Relaxed structures from a DFT study of Ag on Ir's site at the 1/2⟨110⟩ edge dislocation in Ir (Fm-3m)

They can include metastable forms and reference structures, such as a clean host or a free molecule. Learned potentials proposed many of the starting structures, and made any amorphous part.

The defect in the dipole's cell (AgIr743), relaxed in PBEsol with the first 502 atoms held:
744
Lattice="42.242 0 0 0.0701 26.5451 2.3458 0 0 9.383" pbc="T T T"
Ir 19.674 1.133 0.743
Ir 2.668 1.22 0.73
Ir 16.853 1.278 0.72
Ir 5.489 1.352 0.706
Ir 8.315 1.439 0.677
Ir 11.181 1.449 0.669
Ir 14.026 1.4 0.69
Ir 28.224 7.383 0.734
Ir 30.926 7.353 0.733
Ir 33.63 7.372 0.733
Ir 36.332 7.435 0.734
Ir 25.526 7.457 0.736
Ir 39.026 7.532 0.736
Ir 22.84 7.565 0.741
Ir 41.702 7.654 0.747
Ir 25.286 0.861 0.784
Ir 22.484 0.992 0.763
Ir 20.177 7.7 0.76
Ir 2.107 7.796 0.775
Ir 17.555 7.863 0.803
Ir 4.707 7.96 0.83
Ir 7.276 8.044 0.896
Ir 9.841 8.022 0.949
Ir 12.414 8.031 0.931
Ir 14.977 8.009 0.867
Ir 6.8 3.602 1.431
Ir 9.733 3.622 1.377
Ir 12.665 3.618 1.392
Ir 26.747 3.003 1.547
Ir 23.969 3.109 1.533
Ir 21.181 3.238 1.515
Ir 1.162 3.329 1.503
Ir 18.383 3.382 1.49
Ir 3.962 3.468 1.474
Ir 15.565 3.534 1.456
Ir 26.924 9.634 1.507
Ir 29.598 9.582 1.502
Ir 32.273 9.576 1.502
Ir 34.949 9.616 1.505
Ir 24.257 9.728 1.515
Ir 37.622 9.698 1.511
Ir 40.283 9.813 1.522
Ir 0.686 9.95 1.541
Ir 21.604 9.854 1.529
Ir 24.436 16.409 1.514
Ir 21.813 16.566 1.547
Ir 18.97 10.005 1.554
Ir 3.313 10.1 1.57
Ir 5.931 10.223 1.606
Ir 13.737 10.248 1.623
Ir 16.351 10.158 1.589
Ir 8.541 10.271 1.633
Ir 11.137 10.272 1.638
Ir 19.172 16.71 1.567
Ir 16.514 16.827 1.579
Ir 5.818 16.881 1.584
Ir 8.494 16.936 1.588
Ir 11.169 16.945 1.59
Ir 13.844 16.908 1.586
Ir 8.284 5.759 2.011
Ir 11.192 5.761 1.983
Ir 14.15 5.728 2.069
Ir 17.116 5.632 2.23
Ir 5.264 5.703 2.182
Ir 30.916 5.138 2.314
Ir 25.435 5.249 2.306
Ir 28.178 5.171 2.312
Ir 33.652 5.159 2.313
Ir 36.393 5.227 2.308
Ir 39.138 5.327 2.3
Ir 22.684 5.359 2.296
Ir 41.892 5.447 2.288
Ir 19.923 5.49 2.277
Ir 2.424 5.579 2.26
Ir 28.289 11.823 2.272
Ir 25.635 11.898 2.285
Ir 22.99 12.017 2.301
Ir 20.355 12.164 2.323
Ir 1.937 12.261 2.339
Ir 23.235 18.714 2.306
Ir 20.597 18.867 2.339
Ir 21.048 25.434 2.341
Ir 4.221 25.648 2.309
Ir 18.241 25.573 2.321
Ir 7.017 25.749 2.291
Ir 15.44 25.696 2.301
Ir 9.823 25.798 2.282
Ir 12.638 25.779 2.285
Ir 17.726 12.317 2.352
Ir 4.569 12.395 2.368
Ir 15.094 12.433 2.383
Ir 7.204 12.476 2.398
Ir 9.835 12.503 2.415
Ir 12.462 12.49 2.409
Ir 17.926 18.993 2.353
Ir 4.428 19.056 2.357
Ir 7.128 19.131 2.358
Ir 15.235 19.091 2.356
Ir 9.832 19.166 2.358
Ir 12.534 19.152 2.358
Ir 23.864 25.29 2.364
Ir 6.901 1.404 3.036
Ir 12.611 1.437 3.022
Ir 9.741 1.451 3.015
Ir 26.686 0.806 3.139
Ir 23.885 0.924 3.119
Ir 21.08 1.062 3.099
Ir 18.266 1.205 3.077
Ir 4.078 1.289 3.065
Ir 15.44 1.345 3.052
Ir 26.874 7.415 3.08
Ir 29.575 7.362 3.079
Ir 32.278 7.357 3.079
Ir 34.981 7.399 3.079
Ir 24.181 7.507 3.083
Ir 37.68 7.48 3.08
Ir 21.505 7.63 3.094
Ir 40.367 7.59 3.086
Ir 0.788 7.722 3.104
Ir 18.86 7.777 3.123
Ir 3.413 7.877 3.145
Ir 24.372 14.179 3.08
Ir 21.742 14.33 3.109
Ir 19.109 14.479 3.132
Ir 3.196 14.561 3.144
Ir 16.465 14.604 3.149
Ir 19.435 21.139 3.143
Ir 5.723 21.307 3.128
Ir 13.938 21.339 3.125
Ir 16.682 21.254 3.132
Ir 8.463 21.368 3.123
Ir 11.2 21.38 3.123
Ir 16.264 7.949 3.179
Ir 5.994 8.019 3.209
Ir 13.695 8.034 3.247
Ir 5.849 14.661 3.157
Ir 8.505 14.715 3.168
Ir 11.159 14.723 3.171
Ir 13.813 14.687 3.163
Ir 22.2 21.005 3.166
Ir 8.557 8.041 3.273
Ir 11.129 8.018 3.297
Ir 8.262 3.624 3.741
Ir 11.193 3.619 3.722
Ir 19.783 3.308 3.849
Ir 2.56 3.398 3.836
Ir 5.374 3.54 3.803
Ir 16.979 3.456 3.82
Ir 14.134 3.597 3.773
Ir 28.261 9.602 3.85
Ir 30.936 9.573 3.847
Ir 33.611 9.59 3.849
Ir 28.134 2.964 3.897
Ir 25.36 3.052 3.886
Ir 22.576 3.172 3.871
Ir 42.009 3.262 3.859
Ir 25.59 9.676 3.856
Ir 36.286 9.652 3.853
Ir 22.928 9.787 3.867
Ir 38.954 9.752 3.861
Ir 20.285 9.927 3.886
Ir 41.608 9.879 3.876
Ir 2.001 10.024 3.9
Ir 17.659 10.085 3.916
Ir 4.623 10.17 3.934
Ir 23.126 16.487 3.878
Ir 20.495 16.641 3.904
Ir 4.482 16.838 3.927
Ir 17.845 16.773 3.92
Ir 7.156 16.914 3.933
Ir 9.832 16.946 3.935
Ir 12.507 16.933 3.934
Ir 15.18 16.873 3.929
Ir 20.944 23.258 3.926
Ir 18.154 23.39 3.906
Ir 4.286 23.459 3.897
Ir 7.058 23.548 3.886
Ir 15.374 23.501 3.892
Ir 9.83 23.593 3.882
Ir 12.601 23.575 3.884
Ir 15.043 10.213 3.953
Ir 7.238 10.257 3.968
Ir 9.84 10.274 3.984
Ir 12.435 10.265 3.979
Ir 23.743 23.113 3.952
Ir 9.744 5.763 4.33
Ir 6.777 5.737 4.43
Ir 12.648 5.752 4.35
Ir 15.676 5.691 4.517
Ir 24.061 5.301 4.647
Ir 37.765 5.274 4.65
Ir 21.305 5.423 4.634
Ir 40.514 5.385 4.641
Ir 1.031 5.513 4.623
Ir 3.833 5.646 4.58
Ir 18.526 5.561 4.604
Ir 26.962 11.855 4.624
Ir 24.311 11.953 4.638
Ir 24.535 18.626 4.624
Ir 5.619 25.703 4.646
Ir 14.04 25.745 4.637
Ir 8.418 25.781 4.63
Ir 11.232 25.798 4.628
Ir 29.547 5.148 4.66
Ir 32.284 5.142 4.66
Ir 26.807 5.205 4.655
Ir 35.022 5.188 4.657
Ir 21.671 12.089 4.657
Ir 0.62 12.187 4.672
Ir 19.04 12.241 4.683
Ir 3.253 12.332 4.699
Ir 5.886 12.443 4.729
Ir 16.41 12.382 4.713
Ir 13.778 12.468 4.744
Ir 21.922 18.794 4.672
Ir 19.265 18.933 4.693
Ir 16.582 19.046 4.701
Ir 5.777 19.098 4.703
Ir 13.885 19.127 4.703
Ir 8.48 19.154 4.704
Ir 11.183 19.165 4.704
Ir 25.277 25.217 4.721
Ir 22.454 25.363 4.698
Ir 19.644 25.504 4.677
Ir 16.84 25.638 4.656
Ir 8.52 12.495 4.755
Ir 11.148 12.501 4.761
Ir 19.675 1.132 5.434
Ir 2.668 1.22 5.422
Ir 16.853 1.279 5.411
Ir 5.489 1.353 5.398
Ir 8.315 1.439 5.369
Ir 11.181 1.449 5.36
Ir 14.027 1.4 5.381
Ir 28.224 7.383 5.425
Ir 30.926 7.353 5.424
Ir 33.63 7.372 5.425
Ir 36.332 7.435 5.425
Ir 25.526 7.457 5.427
Ir 39.026 7.532 5.428
Ir 22.84 7.565 5.433
Ir 41.702 7.653 5.439
Ir 25.687 14.118 5.41
Ir 23.057 14.252 5.441
Ir 25.286 0.861 5.475
Ir 22.484 0.992 5.455
Ir 20.177 7.7 5.451
Ir 2.107 7.796 5.467
Ir 17.555 7.863 5.494
Ir 4.706 7.96 5.521
Ir 20.427 14.406 5.467
Ir 17.789 14.546 5.487
Ir 4.521 14.617 5.497
Ir 7.177 14.694 5.509
Ir 9.832 14.725 5.517
Ir 12.485 14.711 5.514
Ir 15.139 14.652 5.502
Ir 23.603 20.935 5.532
Ir 20.814 21.075 5.497
Ir 18.057 21.2 5.483
Ir 4.352 21.263 5.477
Ir 7.094 21.343 5.471
Ir 15.309 21.3 5.474
Ir 9.832 21.38 5.468
Ir 12.568 21.366 5.469
Ir 7.276 8.044 5.588
Ir 9.841 8.022 5.641
Ir 12.414 8.031 5.622
Ir 14.977 8.009 5.559
Ir 15.564 3.534 6.148
Ir 6.8 3.602 6.122
Ir 9.733 3.622 6.068
Ir 12.665 3.618 6.084
Ir 26.747 3.003 6.238
Ir 23.969 3.109 6.225
Ir 21.181 3.238 6.207
Ir 1.162 3.329 6.194
Ir 18.384 3.381 6.181
Ir 3.962 3.468 6.166
Ir 26.924 9.634 6.198
Ir 29.598 9.582 6.194
Ir 32.273 9.576 6.193
Ir 34.949 9.616 6.197
Ir 24.257 9.728 6.206
Ir 37.622 9.698 6.203
Ir 40.283 9.813 6.213
Ir 0.686 9.95 6.232
Ir 21.604 9.854 6.221
Ir 18.97 10.005 6.245
Ir 24.436 16.409 6.206
Ir 21.813 16.566 6.238
Ir 16.763 23.449 6.244
Ir 5.673 23.508 6.236
Ir 13.988 23.544 6.232
Ir 8.444 23.577 6.229
Ir 11.215 23.592 6.228
Ir 3.313 10.1 6.262
Ir 5.931 10.223 6.298
Ir 13.737 10.248 6.314
Ir 16.351 10.158 6.28
Ir 8.541 10.271 6.324
Ir 11.137 10.272 6.33
Ir 19.172 16.71 6.259
Ir 16.514 16.827 6.271
Ir 5.818 16.881 6.276
Ir 8.494 16.936 6.28
Ir 11.169 16.945 6.281
Ir 13.844 16.908 6.277
Ir 22.343 23.187 6.283
Ir 19.548 23.326 6.261
Ir 8.284 5.759 6.702
Ir 11.192 5.761 6.675
Ir 14.15 5.728 6.76
Ir 17.116 5.632 6.922
Ir 5.264 5.703 6.873
Ir 30.916 5.138 7.006
Ir 25.435 5.249 6.998
Ir 28.178 5.17 7.004
Ir 33.652 5.159 7.005
Ir 36.393 5.227 7
Ir 39.138 5.327 6.992
Ir 22.684 5.359 6.987
Ir 41.892 5.447 6.98
Ir 19.923 5.49 6.968
Ir 2.424 5.579 6.952
Ir 28.289 11.823 6.963
Ir 25.635 11.898 6.976
Ir 22.99 12.017 6.993
Ir 20.355 12.164 7.015
Ir 1.936 12.261 7.031
Ir 17.726 12.317 7.043
Ir 23.235 18.714 6.997
Ir 20.597 18.867 7.031
Ir 17.926 18.993 7.044
Ir 4.428 19.056 7.048
Ir 7.128 19.131 7.049
Ir 15.235 19.091 7.048
Ir 9.832 19.166 7.05
Ir 12.534 19.152 7.049
Ir 21.048 25.434 7.033
Ir 4.221 25.648 7.001
Ir 18.241 25.573 7.013
Ir 7.017 25.749 6.983
Ir 15.441 25.696 6.992
Ir 9.823 25.798 6.973
Ir 12.638 25.779 6.977
Ir 4.569 12.395 7.059
Ir 15.094 12.433 7.075
Ir 7.204 12.476 7.089
Ir 9.835 12.503 7.106
Ir 12.462 12.49 7.101
Ir 23.864 25.29 7.055
Ir 15.44 1.345 7.743
Ir 6.901 1.405 7.728
Ir 12.611 1.437 7.714
Ir 9.741 1.451 7.706
Ir 26.686 0.806 7.831
Ir 23.885 0.924 7.811
Ir 21.08 1.062 7.791
Ir 18.266 1.205 7.769
Ir 4.078 1.289 7.756
Ir 26.874 7.415 7.772
Ir 29.575 7.362 7.77
Ir 32.278 7.357 7.77
Ir 34.981 7.399 7.771
Ir 24.181 7.507 7.775
Ir 37.68 7.48 7.772
Ir 21.505 7.63 7.786
Ir 40.367 7.59 7.777
Ir 0.788 7.722 7.796
Ir 18.86 7.777 7.815
Ir 3.413 7.877 7.837
Ir 24.372 14.179 7.771
Ir 21.742 14.33 7.801
Ir 19.109 14.479 7.824
Ir 3.196 14.561 7.835
Ir 16.465 14.604 7.841
Ir 5.849 14.661 7.849
Ir 19.435 21.139 7.835
Ir 5.723 21.307 7.819
Ir 13.938 21.339 7.817
Ir 16.682 21.254 7.824
Ir 8.463 21.368 7.815
Ir 11.2 21.38 7.814
Ir 16.264 7.949 7.87
Ir 5.994 8.019 7.9
Ir 13.695 8.034 7.938
Ir 8.505 14.715 7.86
Ir 11.159 14.723 7.863
Ir 13.813 14.687 7.855
Ir 22.2 21.005 7.857
Ir 8.558 8.041 7.964
Ir 11.129 8.018 7.988
Ir 8.262 3.625 8.433
Ir 11.194 3.619 8.413
Ir 19.783 3.308 8.541
Ir 2.56 3.398 8.527
Ir 5.374 3.54 8.494
Ir 16.979 3.456 8.511
Ir 14.134 3.597 8.465
Ir 28.261 9.602 8.542
Ir 30.935 9.573 8.539
Ir 33.611 9.59 8.54
Ir 25.59 9.676 8.547
Ir 36.286 9.652 8.545
Ir 28.134 2.964 8.589
Ir 25.359 3.052 8.578
Ir 22.576 3.172 8.562
Ir 42.009 3.262 8.551
Ir 22.928 9.787 8.558
Ir 38.954 9.752 8.553
Ir 20.285 9.927 8.577
Ir 41.608 9.879 8.567
Ir 2.001 10.024 8.591
Ir 17.659 10.085 8.608
Ir 4.623 10.17 8.625
Ir 15.043 10.213 8.644
Ir 23.126 16.487 8.569
Ir 20.495 16.641 8.596
Ir 4.482 16.838 8.619
Ir 17.845 16.773 8.612
Ir 7.156 16.914 8.624
Ir 9.832 16.946 8.627
Ir 12.507 16.933 8.625
Ir 15.18 16.873 8.62
Ir 23.743 23.113 8.644
Ir 20.944 23.258 8.617
Ir 18.154 23.39 8.598
Ir 4.286 23.459 8.588
Ir 7.058 23.548 8.577
Ir 15.374 23.501 8.583
Ir 9.83 23.593 8.574
Ir 12.601 23.575 8.575
Ir 7.238 10.257 8.659
Ir 9.84 10.274 8.675
Ir 12.435 10.265 8.671
Ir 9.744 5.764 9.022
Ir 12.648 5.752 9.041
Ir 6.776 5.737 9.122
Ir 15.676 5.691 9.209
Ir 26.807 5.205 9.347
Ir 35.022 5.188 9.348
Ir 24.061 5.301 9.339
Ir 37.765 5.274 9.342
Ir 21.305 5.423 9.326
Ir 40.515 5.385 9.332
Ir 1.031 5.513 9.315
Ir 3.833 5.646 9.271
Ir 18.526 5.561 9.295
Ir 26.962 11.855 9.315
Ir 24.311 11.953 9.33
Ir 21.671 12.089 9.349
Ir 24.535 18.626 9.316
Ir 16.84 25.638 9.348
Ir 5.619 25.703 9.337
Ir 14.04 25.745 9.329
Ir 8.418 25.781 9.322
Ir 11.232 25.798 9.319
Ir 29.547 5.148 9.351
Ir 32.284 5.142 9.352
Ir 0.62 12.187 9.363
Ir 19.04 12.241 9.374
Ir 3.253 12.332 9.39
Ir 5.886 12.443 9.421
Ir 16.41 12.382 9.404
Ir 8.52 12.495 9.446
Ir 13.777 12.468 9.436
Ir 21.922 18.794 9.363
Ir 19.265 18.933 9.385
Ir 16.582 19.046 9.392
Ir 5.777 19.098 9.395
Ir 13.885 19.127 9.395
Ir 8.48 19.154 9.395
Ir 11.183 19.165 9.395
Ir 25.277 25.217 9.413
Ir 22.454 25.363 9.389
Ir 19.644 25.504 9.369
Ir 11.148 12.501 9.452
Ir 25.687 14.118 10.101
Ir 23.057 14.252 10.132
Ir 20.427 14.406 10.159
Ir 17.789 14.546 10.179
Ir 4.521 14.617 10.188
Ir 7.177 14.694 10.201
Ir 9.832 14.725 10.209
Ir 12.485 14.711 10.206
Ir 15.139 14.652 10.194
Ir 23.603 20.935 10.224
Ir 20.814 21.075 10.189
Ir 18.057 21.2 10.175
Ir 4.352 21.263 10.168
Ir 7.094 21.343 10.162
Ir 15.309 21.3 10.166
Ir 9.832 21.38 10.16
Ir 12.568 21.366 10.161
Ir 16.763 23.449 10.936
Ir 5.673 23.508 10.928
Ir 13.988 23.544 10.924
Ir 8.444 23.577 10.92
Ir 11.215 23.592 10.92
Ir 22.343 23.187 10.975
Ir 19.548 23.326 10.952
Ir 42.103 1.087 0.75
Ir 30.897 0.721 0.809
Ir 33.707 0.74 0.802
Ir 28.08 0.771 0.803
Ir 36.5 0.825 0.785
Ir 39.295 0.948 0.764
Ir 35.061 2.98 1.548
Ir 37.833 3.075 1.537
Ir 40.615 3.198 1.523
Ir 27.053 16.292 1.478
Ir 29.661 16.252 1.454
Ir 32.259 16.25 1.452
Ir 34.86 16.281 1.47
Ir 37.48 16.362 1.506
Ir 40.1 16.52 1.541
Ir 29.518 2.942 1.555
Ir 32.292 2.929 1.555
Ir 0.495 16.663 1.564
Ir 3.15 16.786 1.577
Ir 30.962 18.497 2.134
Ir 25.826 18.548 2.246
Ir 28.392 18.479 2.182
Ir 33.54 18.513 2.159
Ir 30.943 11.795 2.265
Ir 33.598 11.81 2.269
Ir 36.253 11.871 2.281
Ir 38.905 11.978 2.296
Ir 41.545 12.113 2.315
Ir 36.111 18.477 2.266
Ir 38.679 18.68 2.299
Ir 41.318 18.82 2.339
Ir 40.868 25.393 2.345
Ir 1.424 25.525 2.327
Ir 1.742 18.949 2.353
Ir 29.505 25.094 2.422
Ir 32.361 25.082 2.43
Ir 35.221 25.101 2.386
Ir 26.682 25.16 2.393
Ir 38.052 25.249 2.364
Ir 29.637 14.025 3.025
Ir 32.264 14.019 3.022
Ir 27.004 14.073 3.048
Ir 34.896 14.052 3.041
Ir 35.105 0.769 3.144
Ir 37.898 0.884 3.121
Ir 40.7 1.019 3.103
Ir 1.264 1.154 3.086
Ir 37.531 14.139 3.073
Ir 40.164 14.284 3.101
Ir 0.556 14.428 3.124
Ir 0.238 21.095 3.143
Ir 2.984 21.212 3.134
Ir 29.483 0.743 3.155
Ir 32.304 0.722 3.154
Ir 36.966 20.807 3.237
Ir 25.016 20.865 3.223
Ir 39.724 20.964 3.166
Ir 27.993 20.784 3.386
Ir 30.91 20.752 3.462
Ir 33.742 20.753 3.493
Ir 30.96 16.247 3.797
Ir 25.745 16.342 3.841
Ir 28.358 16.262 3.809
Ir 33.556 16.254 3.804
Ir 36.168 16.303 3.837
Ir 30.908 2.926 3.899
Ir 33.678 2.948 3.898
Ir 36.445 3.023 3.888
Ir 39.222 3.134 3.875
Ir 38.788 16.443 3.872
Ir 41.417 16.591 3.9
Ir 1.82 16.728 3.917
Ir 40.969 23.216 3.926
Ir 1.511 23.345 3.909
Ir 35.336 22.88 3.964
Ir 26.561 22.967 3.99
Ir 38.17 23.074 3.952
Ir 29.464 22.911 4.05
Ir 32.341 22.914 4.069
Ir 29.674 18.485 4.498
Ir 32.25 18.499 4.489
Ir 34.815 18.485 4.544
Ir 29.617 11.803 4.613
Ir 32.27 11.797 4.611
Ir 34.926 11.835 4.621
Ir 37.58 11.92 4.634
Ir 40.226 12.043 4.65
Ir 27.11 18.498 4.56
Ir 37.386 18.58 4.621
Ir 39.997 18.747 4.671
Ir 0.406 18.887 4.692
Ir 3.084 19.006 4.701
Ir 36.628 25.171 4.714
Ir 39.463 25.323 4.702
Ir 42.267 25.459 4.682
Ir 2.823 25.588 4.664
Ir 28.093 25.114 4.754
Ir 30.929 25.086 4.781
Ir 33.812 25.072 4.751
Ir 42.102 1.086 5.441
Ir 28.321 14.042 5.381
Ir 30.95 14.016 5.368
Ir 33.579 14.03 5.374
Ir 36.214 14.094 5.4
Ir 38.848 14.209 5.434
Ir 30.894 0.724 5.502
Ir 33.705 0.741 5.494
Ir 28.08 0.77 5.495
Ir 36.502 0.827 5.476
Ir 39.299 0.951 5.458
Ir 41.481 14.355 5.459
Ir 1.875 14.497 5.48
Ir 38.351 20.892 5.515
Ir 41.11 21.03 5.495
Ir 1.608 21.156 5.484
Ir 26.497 20.819 5.646
Ir 35.368 20.782 5.689
Ir 29.456 20.76 5.786
Ir 32.309 20.762 5.805
Ir 29.659 16.249 6.145
Ir 32.255 16.245 6.144
Ir 29.52 2.94 6.245
Ir 32.293 2.929 6.245
Ir 35.061 2.98 6.241
Ir 37.832 3.076 6.228
Ir 40.614 3.198 6.214
Ir 27.052 16.291 6.169
Ir 34.859 16.269 6.163
Ir 37.477 16.367 6.202
Ir 40.1 16.519 6.233
Ir 2.899 23.404 6.248
Ir 0.494 16.663 6.256
Ir 3.15 16.786 6.268
Ir 25.147 23.037 6.315
Ir 36.759 22.983 6.305
Ir 39.574 23.15 6.286
Ir 0.12 23.283 6.263
Ir 28.007 22.925 6.368
Ir 30.892 22.916 6.414
Ir 33.857 22.876 6.381
Ir 30.96 18.494 6.829
Ir 25.825 18.548 6.938
Ir 28.392 18.477 6.873
Ir 33.536 18.482 6.858
Ir 36.1 18.51 6.933
Ir 30.942 11.793 6.956
Ir 33.597 11.811 6.961
Ir 36.254 11.87 6.973
Ir 38.905 11.978 6.986
Ir 41.545 12.114 7.006
Ir 38.683 18.674 6.997
Ir 41.317 18.82 7.03
Ir 1.742 18.949 7.044
Ir 40.865 25.391 7.036
Ir 1.425 25.525 7.019
Ir 29.506 25.093 7.115
Ir 32.382 25.068 7.11
Ir 35.22 25.113 7.078
Ir 26.683 25.159 7.084
Ir 38.048 25.245 7.053
Ir 29.637 14.024 7.717
Ir 32.265 14.024 7.716
Ir 34.897 14.049 7.732
Ir 27.005 14.073 7.74
Ir 29.484 0.741 7.845
Ir 32.303 0.725 7.844
Ir 35.105 0.772 7.832
Ir 37.899 0.887 7.812
Ir 40.7 1.019 7.794
Ir 1.264 1.154 7.777
Ir 37.532 14.138 7.765
Ir 40.163 14.284 7.793
Ir 0.556 14.427 7.816
Ir 39.725 20.966 7.847
Ir 0.239 21.094 7.832
Ir 2.985 21.212 7.826
Ir 36.98 20.803 7.864
Ir 25.018 20.866 7.916
Ir 27.989 20.783 8.073
Ir 30.908 20.761 8.142
Ir 33.754 20.762 8.104
Ir 30.958 16.249 8.489
Ir 33.555 16.243 8.495
Ir 25.745 16.341 8.533
Ir 28.358 16.263 8.501
Ir 36.172 16.301 8.524
Ir 30.906 2.927 8.592
Ir 33.677 2.947 8.59
Ir 36.446 3.023 8.581
Ir 39.223 3.135 8.568
Ir 38.788 16.444 8.563
Ir 41.417 16.592 8.591
Ir 1.82 16.728 8.609
Ir 40.97 23.215 8.618
Ir 1.511 23.344 8.6
Ir 29.454 22.91 8.748
Ir 35.329 22.934 8.651
Ir 26.563 22.968 8.681
Ir 38.147 23.067 8.651
Ir 32.378 22.903 8.757
Ir 34.808 18.444 9.222
Ir 29.674 18.488 9.189
Ir 32.254 18.512 9.174
Ir 29.617 11.804 9.305
Ir 32.27 11.797 9.302
Ir 34.925 11.834 9.312
Ir 37.58 11.921 9.325
Ir 40.226 12.042 9.341
Ir 27.11 18.498 9.251
Ir 37.377 18.592 9.316
Ir 39.993 18.751 9.362
Ir 0.406 18.886 9.384
Ir 3.083 19.006 9.393
Ir 28.092 25.115 9.446
Ir 33.811 25.073 9.448
Ir 36.632 25.173 9.41
Ir 39.461 25.32 9.39
Ir 42.266 25.459 9.373
Ir 2.824 25.588 9.356
Ir 30.936 25.081 9.46
Ir 28.321 14.042 10.072
Ir 30.95 14.019 10.059
Ir 33.579 14.028 10.068
Ir 36.213 14.091 10.096
Ir 38.848 14.207 10.125
Ir 41.481 14.355 10.151
Ir 1.875 14.497 10.172
Ir 38.385 20.882 10.202
Ir 41.121 21.03 10.187
Ir 1.606 21.156 10.176
Ir 26.502 20.82 10.34
Ag 35.359 20.789 10.379
Ir 29.445 20.766 10.475
Ir 32.286 20.756 10.491
Ir 2.899 23.403 10.939
Ir 25.147 23.037 11.006
Ir 36.792 23.012 11.013
Ir 39.574 23.145 10.972
Ir 0.12 23.284 10.956
Ir 28.003 22.929 11.064
Ir 30.905 22.914 11.096
Ir 33.758 22.925 11.103
